Relaxed crystal structures

PtSb2 (Pa-3), relaxed in r2SCAN+rVV10:
{"group": "Pa-3", "cell": {"a": 6.478}, "sites": [["Pt", "4a", 0, 0, 0], ["Sb", "8c", 0.3753, 0.3753, 0.3753]]}

Ba11Cd6Sb12 (C2/m), relaxed in r2SCAN+rVV10:
{"group": "C2/m", "cell": {"a": 34.201, "b": 4.913, "c": 13.239, "beta": 109.7}, "sites": [["Ba", "2a", 0, 0, 0], ["Ba", "4i", 0.0177, 0, 0.6792], ["Ba", "4i", 0.1134, 0, 0.5095], ["Ba", "4i", 0.126, 0, 0.0204], ["Ba", "4i", 0.1989, 0, 0.3466], ["Ba", "4i", 0.2806, 0, 0.134], ["Cd", "4i", 0.2182, 0, 0.6717], ["Cd", "4i", 0.4007, 0, 0.2541], ["Cd", "4i", 0.4542, 0, 0.7612], ["Sb", "4i", 0.0862, 0, 0.2361], ["Sb", "4i", 0.1468, 0, 0.7829], ["Sb", "4i", 0.2934, 0, 0.8562], ["Sb", "4i", 0.3072, 0, 0.455], ["Sb", "4i", 0.4535, 0, 0.1201], ["Sb", "4i", 0.4579, 0, 0.493]]}
